Relaxed point defects in ZnSiO3 (Pbca)

Each is one defect in a periodic cell, named by the atoms that it adds and removes. Nearby atoms may have rearranged, and its site needn't be the most stable one. Unless it was free, the lattice is the bulk crystal's, which may come from another functional.

Si in place of one O atom (O95Si33Zn32, charge +4), loosely relaxed in r2SCAN:
160
Lattice="-10.5894 0 0 -5.2947 0 9.1985 0 18.2027 0" pbc="T T T"
O -3.315 5.706 0.045
Zn -5.965 11.364 0.006
Zn -7.444 2.265 0.117
O -8.599 5.68 0.064
O -6.474 7.895 0.129
O -1.765 12.511 0.122
O -4.555 14.796 0.128
O -9.813 15.14 0.082
O -1.459 17.018 0.115
O -6.679 17.063 0.062
Zn -2.172 2.256 0.17
O -1.049 8.087 0.189
Zn -8.748 11.538 1.245
Zn -10.098 2.344 1.265
Zn -4.82 2.324 1.311
O -6.886 10.297 1.437
O -1.555 10.34 1.421
Zn -3.487 11.065 1.425
Si -11.367 12.078 1.389
O -1.071 1.121 1.516
O -6.469 1.154 1.521
O -8.423 3.386 1.545
O -3.13 3.402 1.546
Si -8.414 5.02 1.528
Si -3.12 5.03 1.501
Si -6.877 8.655 1.499
O -4.901 12.44 1.467
Si -4.85 14.083 1.54
Si -6.413 17.735 1.505
Si -1.209 17.739 1.517
Si -1.518 8.614 1.648
Si -10.128 15.295 1.622
O -3.054 8.229 1.95
O -8.395 8.248 1.986
O -11.587 14.719 1.957
O -10.271 16.992 2.041
O -4.944 17.242 2.008
O -7.051 5.562 2.228
O -1.736 5.595 2.152
O -6.26 14.607 2.161
O -9.693 5.567 2.39
O -4.391 5.578 2.377
O -3.591 14.442 2.529
O -7.604 17.19 2.52
O -5.737 8.189 2.607
O -8.98 14.721 2.565
O -2.316 17.218 2.58
O -11.026 8.253 2.776
O -1.743 12.5 2.78
O -9.145 1.069 3.043
O -11.093 3.397 3.024
O -5.768 3.386 3.019
Si -11.075 5.025 3.048
O -7.613 12.533 3
Si -2.1 14.158 3.035
O -3.782 1.151 3.097
Si -5.754 5.012 3.064
Si -4.227 8.559 3.067
O -4.184 10.217 3.12
Zn -5.879 11.465 3.126
Si -7.529 14.166 3.094
Si -9.026 17.68 3.124
Si -3.801 17.733 3.07
Zn -7.465 2.294 3.22
Si -9.465 8.657 3.157
Zn -2.187 2.353 3.342
O -9.534 10.301 3.258
Zn -11.06 11.373 3.997
Zn -10.102 2.263 4.402
Zn -4.835 2.263 4.43
O -11.273 5.675 4.514
O -5.93 5.653 4.538
O -9.058 7.889 4.508
O -3.798 7.875 4.451
Zn -8.359 11.419 4.469
O -12.411 14.699 4.504
O -9.4 16.942 4.497
O -4.138 16.979 4.455
O -8.559 3.381 4.61
Zn -7.486 6.791 4.64
O -4.737 12.489 4.597
O -7.265 14.779 4.565
O -11.658 1.206 4.677
O -6.413 1.183 4.653
O -3.317 3.434 4.665
Zn -12.804 6.818 4.74
O -6.797 10.353 4.666
Zn -5.738 15.964 4.697
O -12.32 10.302 4.913
Zn -3.531 10.989 4.865
Zn -10.965 15.909 4.925
O -9.864 12.524 4.957
Zn -10.169 6.688 5.865
Zn -4.855 6.698 5.906
Zn -13.664 15.978 5.857
O -6.439 7.945 5.995
Si -6.372 9.543 5.97
Si -4.735 13.217 6.047
Zn -8.326 15.946 5.978
Si -12.015 0.529 6.096
Si -6.741 0.532 6.092
Si -8.387 4.039 6.071
Si -13.689 4.076 6.128
O -8.439 5.687 6.074
O -11.774 7.913 6.113
O -4.719 14.835 6.082
O -12.033 17.087 6.073
O -6.699 17.084 6.1
O -13.729 5.717 6.152
Si -11.741 9.512 6.226
O -9.971 14.809 6.324
O -4.805 10.002 6.407
Si -9.945 13.188 6.433
O -13.504 1.038 6.535
O -10.195 10.005 6.495
O -8.234 0.972 6.573
O -13.911 12.663 6.7
O -12.291 3.578 6.774
O -6.992 3.582 6.756
O -9.645 3.557 6.984
O -5.974 12.658 6.958
O -5.584 1.025 7.14
O -4.349 3.596 7.058
O -10.868 0.952 7.184
O -7.473 10.012 7.209
O -11.267 12.632 7.23
O -8.622 12.659 7.223
O -12.795 10.006 7.392
O -14.644 17.156 7.549
Si -14.666 0.592 7.589
O -11.051 5.716 7.647
Si -9.085 9.558 7.621
O -12.657 14.837 7.598
Si -9.371 0.515 7.66
Si -11.022 4.073 7.67
Si -5.756 4.078 7.692
O -5.821 5.731 7.7
O -14.428 7.922 7.689
O -9.047 7.957 7.731
Si -14.331 9.525 7.656
Si -12.751 13.22 7.709
O -9.315 17.073 7.685
Zn -7.592 6.593 7.76
Si -7.223 13.221 7.815
O -7.262 14.829 7.799
Zn -5.701 16.081 7.759
Zn -12.792 6.7 7.89
Zn -10.933 15.908 7.94
Zn -6.203 10.043 8.695
Zn -13.544 16.137 8.82
O -14.323 1.223 9.036
O -14.915 10.28 8.961
O -9.515 10.347 8.963
O -9.027 1.2 9.084
O -11.21 3.421 9.134
O -5.956 3.418 9.149
Zn -15.433 6.83 9.069
Zn -10.166 6.86 9.069
Zn -8.358 15.99 9.075
O -12.88 12.563 9.173

Si in place of one O atom (O95Si33Zn32, charge -2), loosely relaxed in r2SCAN:
160
Lattice="-10.5894 0 0 -5.2947 0 9.1985 0 18.2027 0" pbc="T T T"
Zn -7.458 2.296 0.103
Zn -2.17 2.275 0.119
O -8.634 5.639 0.071
O -3.365 5.808 0.066
Zn -5.86 11.298 0.094
Zn -0.52 11.283 0.138
O -9.968 14.797 0.052
O -4.704 14.825 0.085
O -6.833 16.992 0.126
O -1.548 16.979 0.127
O -6.589 7.783 0.167
O -1.145 7.875 0.218
Si -4.199 9.781 0.278
Zn -10.123 2.307 1.323
Zn -4.844 2.344 1.302
Zn -8.457 11.373 1.308
Zn -3.09 11.517 1.287
O -6.473 1.149 1.468
O -1.173 1.137 1.463
O -8.425 3.358 1.546
O -3.161 3.417 1.462
Si -8.417 5 1.534
Si -3.149 5.063 1.475
O -10.098 12.485 1.522
Si -10.123 14.108 1.508
Si -6.46 17.722 1.516
Si -1.167 17.71 1.513
Si -6.822 8.575 1.554
Si -1.446 8.602 1.648
O -1.255 10.22 1.64
O -4.897 12.577 1.641
Si -4.869 14.176 1.564
O -6.928 10.211 1.654
O -8.338 8.082 1.968
O -10.25 17.25 1.958
O -4.947 17.287 1.97
O -1.731 5.49 2.142
O -7.046 5.486 2.246
O -11.481 14.64 2.226
O -2.841 8.108 2.329
O -6.205 14.758 2.293
O -9.682 5.474 2.436
O -4.374 5.507 2.445
O -8.849 14.675 2.366
O -3.53 14.711 2.353
O -7.598 17.27 2.612
O -2.299 17.271 2.617
O -10.886 8.053 2.682
O -5.695 8.078 2.674
O -5.766 3.345 3.048
O -2.198 12.493 3.011
O -9.129 1.126 3.082
O -3.806 1.152 3.113
O -11.098 3.355 3.066
Si -11.086 4.999 3.077
Si -5.754 4.988 3.107
Si -9.401 8.563 3.104
Zn -5.784 11.388 3.147
O -7.473 12.54 3.082
Si -2.195 14.119 3.068
Si -7.496 14.153 3.108
Si -9.114 17.7 3.055
Si -3.807 17.724 3.067
Zn -7.472 2.284 3.25
Si -4.188 8.555 3.174
O -9.412 10.194 3.16
Zn -2.193 2.324 3.273
Zn -11.079 11.334 3.271
O -4.239 10.154 3.372
Zn -8.416 11.337 4.448
Zn -10.122 2.226 4.454
Zn -4.809 2.268 4.479
O -11.287 5.642 4.537
O -9.001 7.815 4.463
Zn -3.183 11.358 4.467
O -12.618 14.781 4.536
O -9.493 16.987 4.452
O -4.186 16.993 4.456
O -5.916 5.573 4.595
O -3.862 7.774 4.555
O -6.773 10.351 4.619
O -9.957 12.547 4.634
O -4.639 12.632 4.612
O -7.355 14.831 4.57
O -11.716 1.209 4.725
O -6.395 1.216 4.733
O -8.552 3.296 4.678
O -3.264 3.409 4.682
Zn -7.41 6.819 4.75
Zn -12.772 6.885 4.707
O -12.157 10.368 4.702
Zn -11.076 15.932 4.718
Zn -5.788 15.96 4.717
Zn -10.108 6.76 5.901
Zn -13.703 15.895 5.916
Zn -8.423 15.92 5.944
O -8.402 5.623 6.04
Zn -4.818 6.763 5.982
O -11.754 7.983 6.015
O -6.379 7.984 6.002
Si -6.346 9.611 5.98
Si -12.081 0.492 6.121
Si -6.777 0.505 6.129
Si -8.397 4.024 6.112
Si -13.683 4.092 6.142
Si -11.704 9.61 6.055
Si -10.127 13.189 6.102
Si -4.822 13.23 6.085
O -10.116 14.834 6.134
O -4.814 14.872 6.145
O -12.076 17.064 6.074
O -6.77 17.079 6.09
O -13.698 5.712 6.184
O -10.136 10.034 6.297
O -4.849 10.074 6.469
O -13.587 0.948 6.575
O -8.286 0.947 6.582
O -11.509 12.702 6.795
O -6.205 12.72 6.754
O -7.041 3.523 6.866
O -12.327 3.558 6.857
O -9.686 3.546 6.999
O -4.396 3.575 6.991
O -7.499 10.092 7.023
O -14.151 12.713 6.982
O -8.844 12.706 6.986
O -10.938 0.938 7.211
O -5.64 0.959 7.224
O -8.992 7.846 7.238
O -12.831 10.048 7.182
Si -8.993 9.503 7.397
O -11.045 5.758 7.636
Si -14.349 9.607 7.61
Si -14.722 0.507 7.676
Si -9.43 0.497 7.671
Si -11.033 4.148 7.696
Si -5.757 4.098 7.705
O -5.801 5.729 7.693
O -14.408 7.976 7.707
Si -12.777 13.201 7.692
Si -7.461 13.21 7.661
O -12.755 14.844 7.661
O -7.466 14.851 7.657
O -14.719 17.082 7.73
O -9.419 17.067 7.706
Zn -12.751 6.77 7.899
Zn -7.482 6.797 7.919
Zn -11.055 15.888 7.875
Zn -5.76 15.899 7.873
O -14.764 10.355 8.983
O -14.34 1.241 9.059
O -9.061 1.221 9.064
Zn -15.383 6.927 9.115
Zn -9.956 7.397 9.112
O -7.229 12.597 9.133
Zn -13.721 15.948 9.072
Zn -8.433 15.934 9.085
O -5.908 3.422 9.164
O -11.22 3.458 9.154
O -12.643 12.569 9.163

Si in place of one O atom (O95Si33Zn32, charge +3, atomic moments summing to 0.6 μB), loosely relaxed in r2SCAN:
160
Lattice="-10.5894 0 0 -5.2947 0 9.1985 0 18.2027 0" pbc="T T T"
Zn -5.419 11.235 0.025
O -9.946 14.778 0.022
O -4.615 14.766 0.001
Zn -7.434 2.231 0.139
Zn -2.155 2.321 0.12
O -8.439 5.682 0.134
Zn -0.385 11.377 0.14
O -6.825 16.983 0.115
O -1.518 17.006 0.116
O -1.248 7.768 0.175
Si -4.367 7.722 0.257
Zn -6.27 5.62 0.358
O -3.845 6.139 0.356
O -6.061 7.693 0.378
O -3.367 3.576 1.211
Zn -8.213 11.508 1.215
Zn -10.105 2.199 1.306
Zn -4.738 2.154 1.391
O -6.586 10.208 1.377
O -1.548 10.21 1.358
O -6.427 1.146 1.45
O -1.212 1.16 1.509
Zn -2.923 11.623 1.476
O -10.01 12.489 1.529
O -4.692 12.455 1.497
Si -10.042 14.132 1.493
Si -4.739 14.107 1.46
Si -6.441 17.698 1.501
Si -1.152 17.714 1.513
O -8.449 3.33 1.571
Si -8.494 4.932 1.581
Si -3.311 5.119 1.598
Si -1.472 8.61 1.551
Si -6.654 8.643 1.675
O -10.219 17.307 1.95
O -4.925 17.254 1.939
O -8.154 8.141 2.006
O -1.825 5.523 2.072
O -7.023 5.445 2.24
O -6.068 14.617 2.224
O -9.784 5.525 2.338
O -2.851 8.115 2.342
O -8.708 14.646 2.28
O -3.43 14.623 2.293
O -11.358 14.667 2.273
O -10.807 8.176 2.488
O -2.271 17.247 2.623
O -7.57 17.299 2.616
O -4.408 5.51 2.731
O -5.595 8.19 2.835
O -3.794 1.126 3.047
Si -11.174 4.977 2.999
Si -9.355 8.652 3.032
O -7.354 12.477 3
Si -7.381 14.125 3.046
Si -3.791 17.671 3.041
O -9.117 1.158 3.126
O -5.811 3.314 3.143
O -11.139 3.364 3.055
O -9.328 10.263 3.098
O -2.035 12.536 3.091
Si -2.09 14.186 3.086
Si -9.088 17.716 3.065
O -4.067 10.319 3.173
Zn -7.459 2.215 3.322
Si -5.814 4.912 3.286
Si -4.097 8.715 3.284
Zn -10.903 11.507 3.31
Zn -5.65 11.521 3.341
Zn -2.095 2.128 3.354
O -11.362 5.694 4.436
O -9.087 7.868 4.425
Zn -8.319 11.402 4.431
Zn -4.788 2.112 4.501
Zn -10.049 2.308 4.493
O -3.314 3.374 4.542
Zn -3.009 11.472 4.528
O -12.594 14.847 4.547
O -7.259 14.769 4.519
O -9.449 16.983 4.45
O -4.176 17.003 4.454
O -8.529 3.568 4.618
Zn -12.874 6.868 4.556
O -12.091 10.3 4.603
O -9.816 12.583 4.622
O -6.101 5.631 4.694
Zn -7.496 6.935 4.745
O -3.828 8.004 4.705
O -4.565 12.566 4.704
O -11.628 1.241 4.793
O -6.428 1.195 4.756
O -6.774 10.343 4.774
Zn -11.054 16 4.758
Zn -5.749 15.955 4.759
Zn -10.215 6.743 5.729
Zn -4.922 6.801 5.948
Zn -13.69 15.934 5.938
Zn -8.377 15.889 5.874
Si -13.809 4.052 5.992
O -13.818 5.696 6
O -11.785 7.945 5.989
Si -11.754 9.596 6.007
Si -8.447 4.172 6.11
Si -10.085 13.226 6.082
O -10.061 14.851 6.125
O -12.052 17.094 6.124
O -6.779 17.061 6.113
Si -12.075 0.517 6.173
Si -6.813 0.484 6.158
O -8.512 5.824 6.25
O -6.556 8.021 6.176
Si -6.504 9.681 6.213
Si -4.789 13.217 6.174
O -4.773 14.844 6.169
O -10.219 10.002 6.39
O -13.615 0.972 6.531
O -8.325 0.979 6.568
O -11.52 12.679 6.609
O -12.464 3.527 6.725
O -5.005 10.045 6.725
O -9.812 3.594 6.816
O -4.529 3.584 6.837
O -6.198 12.678 6.783
O -7.18 3.652 6.966
O -8.866 12.674 7.038
O -12.892 10.012 7.112
O -14.134 12.664 7.086
O -5.666 0.964 7.236
O -10.98 1.009 7.305
O -7.683 10.135 7.271
Zn -12.848 6.849 7.403
Si -11.175 4.079 7.502
O -11.224 5.73 7.545
Si -14.734 0.502 7.65
Si -9.448 0.522 7.687
Si -5.796 4.109 7.702
O -5.771 5.755 7.704
Zn -7.414 6.976 7.707
Si -14.364 9.619 7.712
Si -9.256 9.946 7.714
Si -12.685 13.163 7.656
Si -7.458 13.207 7.685
O -12.691 14.794 7.676
O -7.437 14.832 7.65
O -14.697 17.079 7.691
O -9.438 17.103 7.722
O -14.365 7.97 7.824
Zn -11.037 15.905 7.879
Zn -5.748 15.914 7.879
O -9.194 8.188 7.952
O -14.337 1.246 9.033
Zn -13.696 15.933 9.034
Zn -8.406 15.98 9.025
O -9.037 1.266 9.062
O -11.337 3.633 9.071
Zn -15.387 6.839 9.126
O -14.653 10.334 9.124
O -12.343 12.428 9.056
O -7.244 12.524 9.14
O -5.864 3.446 9.167

Si in place of one O atom (O95Si33Zn32, charge -1, atomic moments summing to 0.6 μB), loosely relaxed in r2SCAN:
160
Lattice="-10.5894 0 0 -5.2947 0 9.1985 0 18.2027 0" pbc="T T T"
O -3.322 5.766 0.04
Zn -7.452 2.271 0.113
Zn -2.162 2.254 0.125
O -8.617 5.684 0.074
O -6.486 7.896 0.106
Zn -0.491 11.317 0.145
Zn -5.74 11.448 0.138
O -9.962 14.788 0.056
O -4.703 14.82 0.095
O -6.835 16.986 0.139
O -1.546 16.979 0.138
O -1.179 7.891 0.163
Si -4.208 9.783 0.269
Zn -10.115 2.297 1.325
Zn -4.83 2.32 1.316
Zn -8.412 11.401 1.31
Zn -3.103 11.52 1.408
O -6.47 1.141 1.485
O -1.17 1.132 1.479
O -8.42 3.371 1.528
O -3.147 3.402 1.475
Si -8.403 5.008 1.523
Si -3.123 5.042 1.469
Si -6.762 8.621 1.533
O -10.098 12.486 1.529
Si -10.119 14.115 1.517
Si -6.456 17.713 1.53
Si -1.163 17.705 1.527
Si -1.461 8.604 1.6
O -1.379 10.24 1.585
O -6.83 10.256 1.597
Si -4.856 14.199 1.582
O -4.862 12.588 1.671
O -8.269 8.126 1.94
O -10.243 17.24 1.966
O -4.941 17.272 1.975
O -1.706 5.495 2.119
O -7.021 5.504 2.214
O -11.481 14.638 2.229
O -2.826 8.089 2.328
O -6.2 14.744 2.313
O -9.66 5.489 2.439
O -4.357 5.512 2.421
O -8.845 14.663 2.381
O -3.524 14.719 2.378
O -10.842 8.095 2.577
O -5.643 8.11 2.639
O -7.592 17.259 2.627
O -2.293 17.262 2.633
O -5.763 3.351 3.048
Si -9.371 8.592 3.047
O -2.194 12.507 3.049
O -9.124 1.127 3.076
O -3.807 1.143 3.117
O -11.086 3.358 3.062
Si -11.069 4.996 3.062
Si -5.739 4.99 3.085
O -9.399 10.225 3.1
O -7.469 12.53 3.089
Si -7.495 14.149 3.127
Si -2.185 14.139 3.09
Si -9.108 17.699 3.06
Si -3.804 17.715 3.075
Si -4.153 8.586 3.175
Zn -5.78 11.411 3.237
Zn -7.464 2.276 3.253
Zn -2.187 2.313 3.274
O -4.189 10.198 3.325
Zn -11.069 11.366 3.271
O -8.997 7.845 4.417
Zn -8.428 11.338 4.45
Zn -10.117 2.218 4.453
Zn -4.808 2.256 4.478
O -11.288 5.661 4.515
Zn -3.17 11.381 4.516
O -9.488 16.994 4.462
O -4.189 16.985 4.464
O -5.91 5.604 4.563
O -3.863 7.833 4.577
O -6.8 10.323 4.648
O -9.965 12.54 4.635
O -12.609 14.789 4.558
O -7.352 14.809 4.595
O -11.715 1.214 4.732
O -6.396 1.21 4.737
O -8.556 3.306 4.667
O -3.267 3.412 4.672
Zn -7.42 6.819 4.713
Zn -12.805 6.861 4.698
O -12.166 10.342 4.66
O -4.668 12.599 4.652
Zn -11.077 15.957 4.74
Zn -5.793 15.961 4.734
Zn -10.121 6.752 5.816
Zn -13.713 15.91 5.927
O -8.402 5.635 6.022
Zn -4.837 6.75 5.955
O -11.783 7.961 6.013
O -6.421 7.96 6.038
Si -11.755 9.587 6.025
Si -6.399 9.588 6.025
Zn -8.428 15.923 5.951
Si -12.084 0.501 6.13
Si -6.782 0.502 6.136
Si -8.397 4.029 6.1
Si -13.689 4.088 6.132
Si -10.13 13.193 6.101
Si -4.836 13.222 6.123
O -10.112 14.832 6.14
O -12.076 17.073 6.093
O -6.776 17.073 6.107
O -13.712 5.713 6.166
O -4.825 14.858 6.163
O -10.193 10.019 6.287
O -4.915 10.063 6.528
O -13.592 0.956 6.578
O -8.292 0.951 6.583
O -7.04 3.531 6.85
O -12.326 3.576 6.849
O -11.507 12.693 6.8
O -6.199 12.694 6.822
O -9.687 3.569 6.994
O -4.391 3.567 6.991
O -14.145 12.7 6.992
O -8.85 12.685 6.978
O -12.871 10.051 7.146
O -7.583 10.052 7.051
O -10.942 0.95 7.222
O -5.646 0.959 7.231
O -9.067 7.798 7.236
Si -9.077 9.447 7.364
Si -14.372 9.608 7.631
Si -14.727 0.505 7.677
Si -9.433 0.499 7.674
Si -11.038 4.132 7.706
Si -5.757 4.081 7.701
O -5.788 5.716 7.681
O -11.06 5.756 7.678
O -14.412 7.98 7.731
Si -12.773 13.212 7.691
Si -7.485 13.188 7.693
O -12.758 14.849 7.655
O -7.473 14.823 7.697
O -14.721 17.078 7.72
O -9.423 17.067 7.707
Zn -7.469 6.784 7.842
Zn -12.774 6.789 7.895
Zn -11.065 15.905 7.882
Zn -5.773 15.9 7.884
Zn -10.012 7.144 8.979
O -14.748 10.361 9.013
O -14.34 1.229 9.065
O -9.059 1.215 9.07
Zn -15.422 6.904 9.096
Zn -8.438 15.95 9.088
Zn -13.727 15.958 9.072
O -11.213 3.44 9.159
O -5.911 3.415 9.161
O -7.304 12.514 9.151
O -12.61 12.589 9.168
